Relaxed structures from a DFT study of an O vacancy holding one H in amorphous In-Ga oxide (In:Ga = 1:2)

They can include metastable forms and reference structures, such as a clean host or a free molecule. Learned potentials proposed many of the starting structures, and made any amorphous part.

A periodic cell (Ga48HIn24O107, charge +1), relaxed in r2SCAN:
180
Lattice="13.0356 0 0 0 13.0356 0 0 0 13.0356" pbc="T T T"
Ga 0.148 3.388 0.133
O 1.131 6.495 0.103
Ga 10.896 0.894 0.176
O 4.039 2.655 0.175
O 6.387 8.72 0.219
O 6.391 4.732 0.343
O 11.48 2.684 0.388
O 8.998 8.246 0.504
O 4.382 10.737 0.506
Ga 10.077 9.811 0.738
O 3.752 5.516 0.757
O 3.338 8.262 0.765
In 2.817 0.994 0.943
Ga 4.799 4.043 1.098
In 2.405 10.299 1.225
In 5.704 12.203 1.288
O 0.555 9.239 1.447
O 7.027 2.338 1.455
Ga 7.792 4.122 1.466
In 10.319 6.792 1.553
O 10.939 12.813 1.645
O 0.892 4.031 1.683
O 1.497 12.418 1.72
Ga 0.947 5.914 1.846
In 7.451 9.255 1.895
O 9.012 10.717 1.921
O 8.989 5.337 2.149
O 10.966 8.749 2.073
In 4.133 6.977 2.232
O 4.343 0.303 2.328
O 12.251 6.216 2.353
O 7.599 13.014 2.464
Ga 9.378 12.408 2.617
O 6.167 10.748 2.746
In 12.753 12.799 2.83
O 2.221 1.779 2.868
O 4.672 3.783 2.89
O 5.921 6.133 3.004
O 2.267 6.348 3.042
Ga 12.521 9.121 2.975
O 12.454 1.797 3.068
Ga 7.678 1.83 3.169
O 2.965 10.587 3.242
Ga 0.862 3.017 3.321
O 9.528 1.656 3.529
O 7.473 3.774 3.458
O 4.881 8.397 3.549
In 2.733 12.617 3.572
O 7.794 8.324 3.694
Ga 4.646 10.148 3.718
O 12.559 10.856 3.67
Ga 8.786 5.163 4.026
O 10.007 6.729 4.093
In 3.828 2.411 4.202
Ga 11.098 2.592 4.151
Ga 5.831 4.639 4.206
O 12.573 3.928 4.418
Ga 6.281 7.417 4.359
In 6.965 12.004 4.358
In 11.993 6.068 4.455
O 12.892 8.057 4.452
O 9.361 12.188 4.463
O 2.164 3.704 4.692
Ga 2.631 5.505 4.662
O 7.162 1.002 4.829
Ga 9.294 8.296 4.756
O 0.913 12.77 4.818
O 10.017 4.07 4.894
O 7.306 5.801 5.144
O 3.441 0.619 5.234
O 4.299 5.959 5.206
O 5.144 11.112 5.201
Ga 0.314 11.074 5.343
O 5.334 3.266 5.414
O 10.446 9.561 5.429
Ga 9.233 0.885 5.485
O 11.082 1.352 5.621
O 1.162 6.052 5.646
O 7.64 10.466 5.603
O 1.567 9.811 5.826
Ga 1.083 7.936 5.921
O 5.873 8.166 6.111
Ga 9.359 10.994 6.067
Ga 1.865 0.75 6.301
O 8.625 2.396 6.532
In 0.365 4.217 6.478
O 11.663 5.535 6.488
O 8.606 7.763 6.457
Ga 6.047 10.013 6.526
In 6.54 2.096 6.611
O 0.606 2.071 6.669
Ga 9.796 3.84 6.773
Ga 4.509 7.059 6.84
O 2.862 7.929 6.763
O 12.246 11.042 6.822
H 9.465 7.603 6.939
O 9.184 12.639 6.928
Ga 7.503 6.226 7.019
Ga 11.942 1.529 7.224
Ga 11.334 9.428 7.263
Ga 2.749 9.768 7.271
O 1.96 12.156 7.31
O 5.729 5.719 7.446
O 12.858 8.101 7.434
O 6.13 0.208 7.472
O 3.182 1.523 7.558
O 4.433 10.491 7.631
O 8.887 5.161 7.698
In 4.122 12.678 7.684
O 11.31 3.205 7.757
Ga 11.268 6.779 7.761
O 9.664 10.056 7.881
O 7.006 10.309 8.206
O 6.255 3.048 8.527
O 0.675 4.984 8.483
In 7.897 12.576 8.525
O 3.366 4.329 8.577
In 0.262 11.703 8.568
O 12.04 0.479 8.743
Ga 5.213 4.529 8.737
O 7.533 7.272 8.704
Ga 8.303 9.024 8.658
O 4.615 7.777 8.793
Ga 2.717 2.547 8.927
O 2.037 9.598 9.001
O 8.629 1.436 9.261
O 12.105 10.074 9.355
Ga 2.128 5.345 9.548
O 11.217 5.981 9.542
In 0.326 8.392 9.505
In 12.212 4.016 9.601
O 1.017 2.594 9.695
In 5.51 10.609 9.704
Ga 7.583 2.796 9.8
In 9.124 6.206 9.808
O 4.174 12.309 9.785
O 1.906 7.109 10.016
Ga 6.005 7.263 9.981
Ga 3.307 8.397 9.966
In 10.434 0.952 10.157
O 9.478 12.072 10.189
O 1.34 12.285 10.241
O 5.626 5.41 10.325
O 9.237 8.598 10.273
O 6.802 12.228 10.315
O 3.742 2.213 10.432
O 8.236 4.373 10.5
O 6.49 8.976 10.611
In 10.443 10.274 10.639
O 10.763 3.012 10.717
In 0.622 0.998 10.931
O 3.898 9.961 10.973
In 5.133 0.663 11.117
Ga 2.763 11.52 11.185
O 6.629 2.236 11.326
O 2.667 4.888 11.296
O 7.664 6.748 11.402
O 4.175 7.5 11.48
O 12.635 8.024 11.5
O 11.843 0.41 11.702
O 12.927 4.498 11.666
Ga 6.925 5.057 11.656
Ga 8.133 12.143 11.674
Ga 2.988 3.164 11.799
Ga 7.855 8.6 11.943
Ga 12.567 6.268 12.112
O 8.65 10.445 12.204
O 3.39 12.986 12.23
Ga 10.409 3.882 12.339
O 1.567 10.395 12.27
O 9.168 0.672 12.44
Ga 2.936 6.469 12.449
O 1.444 2.173 12.55
O 11.395 10.253 12.551
O 10.857 5.717 12.739
Ga 4.647 9.067 12.658
Ga 0.036 9.456 12.705
O 6.656 13.029 12.708
Ga 7.653 1.768 12.843
O 8.778 3.428 13.014

A periodic cell (Ga48HIn24O107, charge +1), relaxed in HSE06:
180
Lattice="13.0356 0 0 0 13.0356 0 0 0 13.0356" pbc="T T T"
Ga 0.146 3.384 0.12
O 1.138 6.475 0.117
Ga 10.898 0.883 0.177
O 4.015 2.679 0.182
O 6.386 8.74 0.199
O 6.399 4.713 0.325
O 11.487 2.672 0.383
O 8.997 8.242 0.516
O 4.368 10.779 0.474
O 3.767 5.545 0.761
Ga 10.085 9.789 0.752
In 2.821 1 0.946
O 3.362 8.345 0.865
Ga 4.792 4.063 1.09
In 2.409 10.314 1.247
In 5.691 12.2 1.283
Ga 7.804 4.107 1.447
O 7.073 2.322 1.452
O 0.554 9.258 1.456
In 10.319 6.781 1.561
O 0.866 4.026 1.679
O 1.491 12.441 1.736
O 10.941 12.825 1.662
Ga 0.942 5.901 1.859
In 7.453 9.265 1.87
O 9.025 10.702 1.93
O 8.994 5.321 2.14
O 10.975 8.73 2.08
In 4.112 7 2.249
O 4.336 0.302 2.309
O 12.254 6.222 2.366
O 7.608 12.999 2.476
Ga 9.381 12.39 2.624
O 6.161 10.742 2.727
In 12.756 12.793 2.845
O 2.224 1.799 2.853
O 4.689 3.769 2.876
O 5.888 6.141 3.008
O 2.268 6.326 3.044
Ga 12.525 9.125 2.983
O 12.453 1.781 3.106
Ga 7.686 1.819 3.175
O 2.982 10.63 3.245
Ga 0.848 3.014 3.316
O 7.474 3.771 3.442
O 9.524 1.66 3.558
O 4.851 8.396 3.595
In 2.733 12.646 3.569
O 7.78 8.32 3.661
Ga 4.648 10.151 3.718
O 12.576 10.855 3.685
Ga 8.788 5.147 4.016
O 10.003 6.715 4.071
In 3.811 2.439 4.197
Ga 11.094 2.587 4.175
Ga 5.84 4.631 4.185
Ga 6.275 7.422 4.349
In 6.964 11.998 4.346
O 12.562 3.935 4.412
In 11.99 6.081 4.455
O 12.899 8.058 4.462
O 9.366 12.189 4.468
O 2.152 3.711 4.679
Ga 2.629 5.505 4.67
Ga 9.28 8.284 4.715
O 7.157 0.989 4.829
O 0.918 12.764 4.825
O 10.002 4.061 4.913
O 7.301 5.796 5.124
O 3.417 0.659 5.217
O 4.293 5.941 5.224
O 5.162 11.114 5.191
O 5.339 3.26 5.393
O 10.421 9.556 5.383
Ga 0.339 11.07 5.359
Ga 9.216 0.881 5.491
O 11.06 1.363 5.649
O 7.633 10.466 5.587
O 1.173 6.053 5.657
O 1.588 9.806 5.842
Ga 1.088 7.934 5.937
O 5.878 8.167 6.109
Ga 9.343 10.991 6.061
Ga 1.858 0.758 6.303
O 8.605 7.745 6.407
O 8.592 2.382 6.543
In 0.355 4.223 6.461
O 11.685 5.547 6.472
Ga 6.049 10.017 6.521
In 6.514 2.09 6.604
O 0.598 2.086 6.666
Ga 9.765 3.813 6.781
Ga 4.513 7.058 6.817
O 2.872 7.92 6.762
O 12.26 10.989 6.828
H 9.45 7.624 6.905
O 9.135 12.63 6.924
Ga 7.514 6.23 6.99
Ga 11.942 1.547 7.233
Ga 11.311 9.373 7.167
Ga 2.766 9.741 7.288
O 1.932 12.181 7.324
O 12.878 8.102 7.449
O 6.099 0.235 7.505
O 5.745 5.754 7.472
O 3.175 1.515 7.566
O 4.431 10.508 7.623
O 8.882 5.162 7.682
Ga 11.271 6.782 7.745
In 4.098 12.68 7.728
O 11.286 3.209 7.766
O 9.683 10.053 7.835
O 7.004 10.3 8.202
O 6.254 3.07 8.521
O 0.675 4.923 8.476
In 7.876 12.605 8.53
O 3.38 4.326 8.596
In 0.242 11.707 8.573
O 12.024 0.477 8.734
Ga 5.222 4.551 8.749
O 7.585 7.293 8.679
Ga 8.337 9.058 8.661
O 4.605 7.798 8.796
Ga 2.723 2.543 8.934
O 2.058 9.582 9.011
O 8.629 1.435 9.281
Ga 2.115 5.336 9.528
O 11.195 5.967 9.511
In 0.329 8.423 9.507
O 12.153 10.118 9.451
In 12.203 4.011 9.598
O 1.031 2.568 9.715
In 5.517 10.594 9.707
Ga 7.562 2.785 9.803
In 9.123 6.173 9.78
O 4.195 12.3 9.803
Ga 6.047 7.286 9.876
O 1.887 7.093 9.965
Ga 3.298 8.383 9.988
In 10.437 0.952 10.159
O 9.488 12.076 10.204
O 1.353 12.28 10.238
O 5.645 5.477 10.32
O 9.246 8.656 10.266
O 6.814 12.201 10.313
O 3.759 2.205 10.429
O 8.201 4.37 10.478
O 6.49 8.946 10.599
O 10.769 3.014 10.72
In 10.464 10.296 10.662
In 0.636 0.975 10.941
O 3.913 9.965 10.971
In 5.134 0.646 11.127
Ga 2.769 11.516 11.204
O 6.629 2.192 11.32
O 2.652 4.857 11.28
O 7.763 6.746 11.4
O 4.062 7.524 11.535
O 12.674 8.017 11.511
O 11.846 0.425 11.698
O 12.923 4.503 11.661
Ga 6.942 5.107 11.654
Ga 8.137 12.131 11.675
Ga 2.977 3.133 11.786
Ga 7.866 8.604 11.931
Ga 12.576 6.269 12.125
O 8.648 10.442 12.221
O 3.377 13.013 12.222
Ga 10.424 3.876 12.347
O 1.576 10.412 12.295
O 9.172 0.661 12.449
Ga 2.907 6.398 12.428
O 1.437 2.167 12.548
O 11.398 10.236 12.57
Ga 4.622 9.076 12.684
Ga 0.049 9.464 12.711
O 6.658 13.011 12.71
Ga 7.662 1.754 12.834
O 10.883 5.706 12.764
O 8.783 3.429 12.989

A periodic cell (Ga48HIn24O107, charge +1), relaxed in r2SCAN:
180
Lattice="13.0356 0 0 0 13.0356 0 0 0 13.0356" pbc="T T T"
O 8.803 3.378 0.01
Ga 0.159 3.396 0.146
O 1.104 6.498 0.121
Ga 10.905 0.882 0.172
O 4.04 2.68 0.181
O 11.501 2.669 0.39
O 6.407 4.749 0.364
O 6.303 8.652 0.378
O 4.373 10.742 0.498
O 8.942 8.244 0.615
O 3.764 5.536 0.767
O 3.3 8.293 0.825
Ga 10.078 9.778 0.75
In 2.828 1.014 0.941
Ga 4.805 4.059 1.108
In 2.388 10.323 1.23
In 5.698 12.187 1.292
O 0.534 9.27 1.433
O 7.012 2.326 1.451
Ga 7.809 4.103 1.469
In 10.318 6.788 1.601
O 0.894 4.045 1.697
O 1.504 12.445 1.712
O 10.949 12.819 1.653
O 8.963 10.769 1.809
Ga 0.939 5.927 1.869
In 7.45 9.259 2.011
O 10.966 8.758 2.082
O 9.002 5.318 2.168
In 4.143 6.999 2.242
O 4.36 0.321 2.317
O 12.246 6.222 2.383
O 7.59 13.022 2.476
Ga 9.369 12.418 2.592
O 6.154 10.763 2.777
In 12.764 12.82 2.832
O 2.236 1.801 2.868
O 4.683 3.799 2.899
O 5.924 6.149 3.036
Ga 12.519 9.155 2.975
O 12.46 1.816 3.072
O 2.273 6.354 3.051
Ga 7.667 1.834 3.171
O 2.961 10.621 3.242
Ga 0.869 3.03 3.334
O 9.522 1.674 3.532
O 7.471 3.774 3.457
O 4.889 8.413 3.562
In 2.755 12.654 3.565
Ga 4.624 10.156 3.744
O 12.601 10.882 3.677
O 7.806 8.325 3.787
Ga 8.792 5.154 4.042
O 9.997 6.72 4.142
In 3.838 2.437 4.213
Ga 11.103 2.604 4.152
Ga 5.843 4.647 4.218
O 12.576 3.943 4.434
Ga 6.277 7.425 4.395
O 12.916 8.085 4.435
In 6.938 12.035 4.377
O 9.383 12.201 4.433
In 12.003 6.097 4.478
O 2.166 3.711 4.704
Ga 2.624 5.511 4.671
O 7.158 1.022 4.838
O 0.948 12.815 4.804
O 10.02 4.061 4.909
Ga 9.264 8.225 4.93
O 3.471 0.645 5.234
O 7.324 5.798 5.168
O 4.291 5.957 5.226
O 5.129 11.128 5.22
Ga 0.408 11.109 5.329
O 5.345 3.284 5.431
O 10.466 9.561 5.353
Ga 9.228 0.916 5.472
O 11.085 1.362 5.617
O 1.146 6.065 5.642
O 7.642 10.515 5.616
O 1.651 9.834 5.791
Ga 1.115 7.964 5.889
Ga 9.394 11.038 6.002
O 5.828 8.19 6.113
Ga 1.898 0.778 6.303
O 8.618 2.408 6.54
In 0.346 4.224 6.487
O 11.636 5.565 6.5
Ga 6.046 10.025 6.53
In 6.536 2.105 6.634
O 8.57 7.812 6.598
O 0.619 2.078 6.674
Ga 9.803 3.831 6.783
Ga 4.5 7.057 6.838
O 2.855 7.92 6.782
O 12.319 11.081 6.788
O 9.178 12.672 6.897
Ga 7.547 6.25 7.032
Ga 11.389 9.466 7.092
Ga 11.955 1.524 7.215
Ga 2.778 9.763 7.281
O 1.983 12.179 7.3
O 12.869 8.178 7.354
O 6.142 0.205 7.482
O 5.744 5.76 7.48
O 3.21 1.541 7.567
O 11.332 3.208 7.748
O 8.879 5.123 7.727
O 4.456 10.498 7.652
In 4.132 12.681 7.713
Ga 11.263 6.791 7.78
O 9.77 10.153 7.771
Ga 8.437 8.881 8.176
O 7.049 10.18 8.195
O 0.67 4.981 8.479
In 7.919 12.551 8.509
O 6.229 3.058 8.556
O 3.384 4.353 8.605
In 0.292 11.724 8.571
O 12.04 0.489 8.743
Ga 5.229 4.567 8.768
O 7.556 7.229 8.781
O 4.595 7.84 8.799
Ga 2.735 2.562 8.936
O 2.035 9.623 8.995
O 8.614 1.428 9.261
H 10.378 8.225 9.366
O 12.167 10.158 9.443
Ga 2.117 5.359 9.545
In 0.302 8.422 9.46
In 12.225 3.996 9.613
O 11.186 5.918 9.56
O 1.031 2.604 9.704
In 5.557 10.536 9.701
Ga 7.538 2.748 9.834
In 9.097 6.049 9.788
O 4.206 12.283 9.796
Ga 6.012 7.306 9.885
O 9.588 8.52 9.877
O 1.872 7.124 9.964
Ga 3.272 8.41 9.992
In 10.432 0.971 10.152
O 9.477 12.094 10.193
O 1.389 12.326 10.227
O 6.819 12.163 10.285
O 3.754 2.215 10.441
O 5.652 5.496 10.353
O 8.17 4.318 10.552
In 10.462 10.338 10.639
O 10.745 3.02 10.726
O 6.442 8.896 10.756
In 0.631 1.005 10.942
O 3.911 9.967 10.97
In 5.133 0.628 11.119
Ga 2.783 11.524 11.18
O 2.647 4.894 11.299
O 6.62 2.156 11.356
O 7.876 6.736 11.499
O 4.068 7.517 11.52
O 12.626 8.021 11.485
O 11.845 0.406 11.69
O 12.918 4.499 11.678
Ga 6.936 5.137 11.695
Ga 8.125 12.07 11.659
Ga 2.993 3.172 11.797
O 8.648 10.292 12.044
Ga 12.547 6.272 12.114
Ga 7.707 8.515 12.143
O 3.404 12.989 12.239
O 1.568 10.406 12.257
Ga 10.423 3.876 12.368
O 9.175 0.618 12.461
Ga 2.89 6.453 12.473
O 1.452 2.182 12.557
O 11.377 10.243 12.56
Ga 4.599 9.055 12.681
Ga 0.035 9.461 12.681
O 6.688 12.944 12.703
O 10.863 5.709 12.785
Ga 7.669 1.717 12.863

A periodic cell (Ga48HIn24O107, charge +1), relaxed in HSE06:
180
Lattice="13.0356 0 0 0 13.0356 0 0 0 13.0356" pbc="T T T"
Ga 0.158 3.39 0.14
O 1.108 6.481 0.135
Ga 10.908 0.874 0.175
O 4.019 2.702 0.185
O 11.508 2.658 0.39
O 6.416 4.726 0.353
O 6.307 8.687 0.361
O 4.354 10.77 0.47
O 8.938 8.236 0.62
Ga 10.084 9.752 0.746
O 3.782 5.56 0.769
In 2.833 1.021 0.943
O 3.317 8.346 0.888
Ga 4.801 4.074 1.103
In 2.387 10.336 1.245
In 5.686 12.177 1.278
O 0.534 9.291 1.434
O 7.061 2.308 1.451
Ga 7.823 4.09 1.458
In 10.32 6.775 1.604
O 0.871 4.039 1.697
O 1.5 12.466 1.724
O 10.955 12.831 1.668
O 8.985 10.746 1.813
Ga 0.926 5.914 1.881
In 7.456 9.261 1.997
O 10.984 8.735 2.066
O 9.006 5.312 2.167
O 4.355 0.312 2.291
In 4.119 7.014 2.259
O 12.241 6.216 2.4
O 7.61 13.006 2.486
Ga 9.38 12.39 2.598
O 6.156 10.761 2.754
In 12.77 12.819 2.842
O 2.242 1.818 2.855
O 4.708 3.778 2.885
O 5.891 6.151 3.044
Ga 12.522 9.161 2.974
O 12.463 1.805 3.11
O 2.268 6.335 3.051
Ga 7.685 1.821 3.176
O 2.98 10.66 3.237
Ga 0.861 3.029 3.335
O 7.481 3.77 3.445
O 9.525 1.679 3.568
O 4.879 8.418 3.572
In 2.759 12.681 3.56
Ga 4.631 10.162 3.733
O 12.611 10.885 3.683
O 7.798 8.318 3.765
Ga 8.797 5.144 4.042
O 9.992 6.712 4.146
In 3.823 2.467 4.211
Ga 11.105 2.601 4.182
Ga 5.86 4.635 4.197
O 12.569 3.95 4.44
Ga 6.27 7.428 4.386
O 12.927 8.085 4.43
In 6.943 12.029 4.363
O 9.4 12.199 4.437
In 11.999 6.112 4.487
O 2.158 3.721 4.685
Ga 2.612 5.517 4.681
O 7.155 1.009 4.834
O 0.958 12.812 4.806
O 10.009 4.054 4.93
Ga 9.248 8.218 4.919
O 3.452 0.684 5.216
O 7.322 5.794 5.156
O 4.274 5.951 5.241
O 5.149 11.128 5.203
O 10.451 9.55 5.339
Ga 0.422 11.112 5.336
O 5.352 3.281 5.413
Ga 9.222 0.909 5.476
O 11.072 1.372 5.648
O 7.639 10.514 5.597
O 1.144 6.07 5.653
O 1.661 9.838 5.801
Ga 1.11 7.971 5.9
Ga 9.382 11.032 5.998
O 5.817 8.194 6.1
Ga 1.897 0.788 6.304
In 0.323 4.238 6.486
O 11.653 5.586 6.499
Ga 6.045 10.026 6.518
In 6.518 2.1 6.623
O 8.593 2.389 6.551
O 8.544 7.818 6.579
O 0.619 2.094 6.675
Ga 9.778 3.803 6.792
Ga 4.496 7.059 6.819
O 2.855 7.921 6.779
O 12.331 11.069 6.791
O 9.135 12.661 6.893
Ga 7.549 6.249 7.017
Ga 11.387 9.457 7.057
Ga 11.963 1.54 7.228
Ga 2.787 9.75 7.289
O 1.968 12.204 7.313
O 12.871 8.202 7.352
O 6.118 0.234 7.511
O 5.747 5.786 7.494
O 3.207 1.534 7.577
O 4.45 10.519 7.641
O 8.875 5.121 7.712
O 9.779 10.151 7.743
O 11.318 3.214 7.756
Ga 11.229 6.788 7.786
In 4.116 12.685 7.753
Ga 8.447 8.886 8.16
O 7.035 10.153 8.179
O 6.236 3.078 8.548
O 0.671 4.931 8.483
In 7.906 12.592 8.513
O 3.392 4.348 8.621
In 0.285 11.732 8.574
O 12.033 0.49 8.741
Ga 5.235 4.581 8.772
O 7.585 7.222 8.773
O 4.587 7.852 8.802
Ga 2.738 2.559 8.942
O 2.042 9.612 8.997
O 8.622 1.433 9.284
H 10.358 8.242 9.356
In 0.303 8.436 9.447
Ga 2.111 5.354 9.532
O 12.193 10.178 9.482
In 12.217 3.992 9.618
O 11.161 5.889 9.56
O 1.042 2.58 9.724
In 5.566 10.524 9.697
Ga 7.525 2.745 9.834
In 9.089 6.027 9.777
Ga 6.03 7.317 9.833
O 4.229 12.279 9.814
O 1.863 7.116 9.918
O 9.584 8.562 9.864
Ga 3.265 8.405 9.999
In 10.441 0.968 10.159
O 9.492 12.098 10.206
O 1.398 12.32 10.229
O 6.837 12.137 10.271
O 3.764 2.211 10.44
O 5.655 5.529 10.351
O 8.142 4.32 10.542
In 10.471 10.347 10.639
O 10.757 3.013 10.735
O 6.441 8.877 10.742
In 0.644 0.987 10.952
O 3.921 9.969 10.961
In 5.132 0.621 11.13
Ga 2.791 11.521 11.196
O 2.635 4.877 11.29
O 6.627 2.12 11.351
O 7.91 6.736 11.501
O 12.668 8.014 11.484
O 3.993 7.539 11.554
O 11.854 0.419 11.692
O 12.914 4.499 11.68
Ga 6.938 5.165 11.693
Ga 8.131 12.058 11.653
Ga 2.983 3.153 11.787
O 8.652 10.285 12.042
Ga 12.556 6.272 12.12
Ga 7.707 8.518 12.131
O 3.397 13.012 12.233
O 1.575 10.422 12.277
Ga 10.439 3.871 12.375
O 9.181 0.607 12.469
Ga 2.874 6.406 12.463
O 1.448 2.177 12.555
O 11.376 10.218 12.553
Ga 4.579 9.063 12.698
Ga 0.046 9.466 12.679
O 6.692 12.923 12.7
O 10.886 5.702 12.804
Ga 7.683 1.706 12.857
O 8.813 3.38 13.029
